Relaxed structures from a DFT study of interstitial H in amorphous InGaZnO4 (cooled at 3 K/ps)

They can include metastable forms and reference structures, such as a clean host or a free molecule. Learned potentials proposed many of the starting structures, and made any amorphous part.

A periodic cell (Ga24HIn24O96Zn24, charge -1), relaxed in r2SCAN:
169
Lattice="12.899 0 0 0 12.899 0 0 0 12.899" pbc="T T T"
O 11.271 3.431 0.023
O 1.771 2.973 0.238
O 7.856 4.579 0.215
O 5.431 6.598 0.229
O 5.245 3.761 0.268
O 2.283 7.804 0.521
O 8.041 8.053 0.491
O 11.049 8.637 0.481
Zn 2.034 1.034 0.779
O 0.225 5.304 0.821
O 8.795 10.925 0.789
Ga 6.272 5.132 1.04
Ga 9.675 7.502 1.114
Ga 5.208 1.043 1.211
O 6.932 1.657 1.222
Zn 3.573 3.433 1.181
In 4.365 8.393 1.169
Zn 1.415 9.627 1.179
O 3.254 10.33 1.187
In 8.497 0.104 1.329
In 9.808 4.377 1.331
In 0.004 3.305 1.42
O 5.256 12.109 1.526
Zn 10.534 10.226 1.591
Ga 11.742 0.094 1.672
O 3.555 1.559 1.816
In 1.801 6.201 1.805
Zn 7.618 9.453 1.854
O 0.376 1.216 1.975
O 10.253 1.02 2.183
O 11.946 11.292 2.272
O 2.993 4.659 2.458
O 9.707 6.194 2.487
Ga 3.721 11.534 2.462
O 9.444 8.928 2.597
O 5.848 9.028 2.587
O 11.457 3.863 2.82
O 6.188 5.327 2.849
O 8.676 3.585 2.896
O 3.393 7.343 2.872
O 1.156 9.475 3.041
O 7.994 12.127 3.199
O 2.29 12.298 3.384
Zn 7.092 2.585 3.541
O 0.735 6.67 3.535
O 5.52 1.437 3.592
Zn 10.159 2.374 3.615
Zn 11.946 5.553 3.644
Ga 1.141 0.814 3.682
In 8.085 5.459 3.782
H 8.411 0.521 3.922
In 4.22 5.618 3.86
Ga 1.966 8.143 4.033
Zn 6.224 12.509 3.953
O 2.031 2.317 4.103
Zn 10.174 8.101 4.139
O 4.674 11.265 4.069
Ga 5.093 9.396 4.222
In 0.058 10.747 4.23
Ga 3.904 1.987 4.327
O 8.45 1.388 4.463
O 12.605 12.882 4.494
In 8.971 10.778 4.742
O 3.467 8.911 4.91
O 11.15 9.854 4.912
O 4.203 3.695 4.959
O 11.296 6.81 5.045
O 8.473 7.045 5.036
O 7.357 3.936 5.162
O 10.938 2.168 5.428
Zn 1.911 3.789 5.423
O 12.887 4.476 5.361
Zn 3.175 11.929 5.362
O 6.348 9.267 5.538
O 5.278 6.263 5.565
O 2.402 5.724 5.651
O 1.011 8.438 5.74
O 3.618 0.869 5.825
O 6.938 12.407 5.825
Ga 11.48 0.456 5.888
Zn 5.711 4.262 6.014
In 0.364 6.509 5.957
Zn 6.783 7.45 6.014
O 1.42 11.16 5.993
O 9.877 12.459 6.036
Ga 8.361 0.602 6.187
Ga 11.589 3.63 6.273
Zn 9.823 6.59 6.385
O 10.066 4.669 6.605
Zn 8.376 3.626 6.716
Zn 11.191 9.405 6.742
In 2.575 9.387 6.785
In 6.192 10.829 6.894
O 4.087 10.965 6.917
O 1.851 2.913 7.235
In 3.765 6.021 7.163
O 12.473 0.543 7.425
Ga 3.064 1.552 7.449
O 7.908 1.798 7.503
O 5.354 4.718 7.838
O 7.46 7.025 7.787
O 10.337 7.933 7.776
O 3.567 7.903 7.898
In 0.761 11.819 7.938
O 12.885 6.189 8.024
O 11.863 10.619 7.994
O 11.897 3.417 8.114
O 7.756 10.275 8.177
O 4.586 2.119 8.356
Zn 6.212 1.113 8.543
O 8.397 4.232 8.6
In 0.949 4.348 8.57
Zn 10.423 4.689 8.613
O 2.656 0.152 8.665
O 2.17 10.394 8.715
O 5.754 12.154 8.699
Zn 11.725 1.571 8.846
In 8.561 8.416 8.816
Ga 3.933 11.395 8.774
O 2.947 4.998 8.865
Ga 4.31 3.728 9.248
In 6.742 5.604 9.162
Zn 11.744 7.262 9.203
O 5.09 9.816 9.3
Ga 8.528 2.585 9.423
O 9.901 1.369 9.619
Ga 4.205 8.243 9.58
Ga 6.726 10.65 9.711
Ga 11.293 10.714 9.729
O 7.151 1.637 10.222
O 10.72 5.717 10.171
O 0.061 11.606 10.189
O 5.314 6.973 10.283
O 11.395 8.926 10.289
O 3.095 2.807 10.517
O 5.7 4.19 10.46
O 9.825 11.403 10.53
O 12.451 1.617 10.621
O 0.49 4.31 10.617
O 7.976 6.494 10.625
O 7.808 9.204 10.588
Zn 8.511 0.035 10.669
O 2.747 8.455 10.703
O 3.661 11.549 10.749
In 3.324 0.779 10.781
In 1.865 10.404 10.83
O 9.052 3.497 11.096
O 7.034 11.64 11.25
Ga 9.127 5.336 11.371
O 0.176 7.141 11.41
Ga 0.03 0.074 11.454
Ga 1.98 3.85 11.526
Zn 4.728 5.42 11.63
In 10.598 1.872 11.694
Ga 2.005 7.137 11.717
In 6.713 7.822 11.807
Zn 8.714 10.438 11.849
In 12.059 5.315 11.877
O 2.806 5.483 11.903
Ga 12.157 8.679 11.959
O 1.757 0.071 12.075
O 4.88 0.716 12.221
In 7.056 2.673 12.164
O 8.794 1.037 12.358
O 0.571 9.919 12.375
In 5.176 11.425 12.357
O 5.417 9.367 12.501
O 11.625 0.153 12.732
O 10.192 5.994 12.77

A periodic cell (Ga24HIn24O96Zn24, charge -1), relaxed in HSE06:
169
Lattice="12.899 0 0 0 12.899 0 0 0 12.899" pbc="T T T"
O 11.26 3.439 0.023
O 1.757 2.989 0.244
O 7.859 4.541 0.248
O 5.472 6.591 0.246
O 5.245 3.764 0.254
O 8.085 8.155 0.405
O 2.322 7.77 0.523
O 11.054 8.638 0.461
Zn 2.014 1.057 0.777
O 0.239 5.3 0.828
O 8.799 10.956 0.798
Ga 5.188 1.012 1.069
O 6.902 1.611 1.128
Ga 6.274 5.103 1.054
Ga 9.667 7.514 1.09
Zn 3.579 3.422 1.191
In 4.389 8.379 1.189
Zn 1.446 9.6 1.179
O 3.272 10.28 1.249
In 8.496 0.12 1.332
In 9.793 4.38 1.336
In 12.883 3.31 1.403
O 5.229 12.097 1.454
Zn 10.537 10.226 1.578
Ga 11.738 0.111 1.679
O 3.585 1.541 1.753
In 1.816 6.191 1.81
Zn 7.641 9.465 1.851
O 0.37 1.238 1.989
O 10.252 1.035 2.18
O 11.926 11.315 2.282
O 3.029 4.675 2.45
O 9.625 6.191 2.437
Ga 3.743 11.544 2.453
O 9.464 8.899 2.567
O 5.871 9.03 2.592
O 11.452 3.883 2.8
O 8.67 3.593 2.919
O 6.189 5.321 2.858
O 3.402 7.341 2.888
O 1.104 9.452 3.033
O 7.981 12.214 3.203
O 2.303 12.305 3.364
O 0.763 6.657 3.53
Zn 10.157 2.381 3.617
Ga 1.161 0.819 3.677
O 5.529 1.493 3.65
Zn 7.095 2.626 3.651
Zn 11.993 5.537 3.653
In 8.082 5.479 3.775
H 8.403 0.555 3.946
In 4.228 5.621 3.862
Ga 1.967 8.155 4.023
Zn 6.229 12.574 3.978
O 2.062 2.314 4.101
Zn 10.213 8.155 4.142
O 4.704 11.302 4.054
Ga 5.103 9.43 4.211
In 0.057 10.758 4.211
Ga 3.921 2.005 4.385
O 8.466 1.408 4.509
O 12.636 12.886 4.503
In 8.929 10.787 4.76
O 3.452 8.994 4.86
O 11.208 9.838 4.917
O 4.195 3.719 4.99
O 11.31 6.809 5.021
O 8.469 7.041 5.042
O 7.363 3.989 5.201
O 10.978 2.177 5.416
Zn 1.909 3.78 5.442
O 12.884 4.48 5.363
Zn 3.173 11.921 5.351
O 5.249 6.281 5.565
O 6.298 9.27 5.569
O 2.385 5.709 5.688
O 1.063 8.4 5.744
O 3.59 0.865 5.845
Ga 11.497 0.466 5.885
O 6.929 12.447 5.859
Zn 5.703 4.302 6.028
In 0.371 6.506 5.961
Zn 6.773 7.454 6.01
O 1.415 11.144 5.981
O 9.898 12.483 6.068
Ga 8.377 0.603 6.217
Ga 11.594 3.636 6.281
Zn 9.844 6.59 6.353
O 10.078 4.673 6.622
Zn 8.385 3.633 6.74
In 2.599 9.382 6.765
Zn 11.15 9.45 6.75
In 6.179 10.856 6.883
O 4.083 10.97 6.922
In 3.749 6.021 7.173
O 1.835 2.906 7.255
O 12.487 0.528 7.425
Ga 3.053 1.552 7.468
O 7.923 1.803 7.529
O 7.418 7.026 7.802
O 10.305 7.95 7.767
O 5.338 4.745 7.85
O 3.578 7.905 7.887
In 0.744 11.79 7.911
O 12.866 6.177 8.014
O 11.842 10.631 8.014
O 11.902 3.409 8.114
O 7.732 10.296 8.16
O 4.584 2.135 8.34
Zn 6.193 1.115 8.587
O 8.405 4.226 8.624
In 0.941 4.352 8.579
Zn 10.43 4.672 8.623
O 2.658 0.146 8.675
O 2.148 10.387 8.684
O 5.734 12.151 8.712
Zn 11.735 1.56 8.845
In 8.517 8.44 8.755
Ga 3.92 11.385 8.777
O 2.929 4.989 8.859
In 6.731 5.598 9.176
Zn 11.724 7.265 9.185
Ga 4.295 3.73 9.25
O 5.073 9.815 9.307
Ga 8.533 2.566 9.424
O 9.913 1.367 9.632
Ga 4.203 8.233 9.575
Ga 6.712 10.642 9.701
Ga 11.294 10.704 9.752
O 7.166 1.634 10.246
O 10.731 5.715 10.172
O 0.059 11.59 10.202
O 5.306 6.973 10.291
O 11.449 8.918 10.286
O 5.684 4.189 10.445
O 3.075 2.787 10.507
O 7.786 9.177 10.541
O 12.45 1.6 10.623
O 0.485 4.307 10.623
O 9.819 11.358 10.555
Zn 8.529 0.009 10.708
O 7.945 6.449 10.657
O 2.722 8.424 10.668
O 3.607 11.51 10.741
In 3.273 0.754 10.759
In 1.839 10.356 10.787
O 9.059 3.496 11.101
O 7.028 11.605 11.248
Ga 9.157 5.336 11.347
O 0.192 7.122 11.443
Ga 0.03 0.061 11.457
Ga 1.979 3.84 11.522
In 10.617 1.875 11.692
Zn 4.742 5.402 11.654
Ga 2.02 7.119 11.722
In 6.705 7.814 11.793
In 12.069 5.317 11.891
O 2.814 5.466 11.885
Zn 8.687 10.379 11.866
Ga 12.179 8.663 11.962
O 1.746 0.089 12.078
O 4.846 0.651 12.129
In 7.122 2.686 12.165
In 5.151 11.384 12.309
O 8.836 1.038 12.365
O 0.604 9.888 12.368
O 5.39 9.34 12.488
O 11.643 0.168 12.742
O 10.195 5.987 12.76
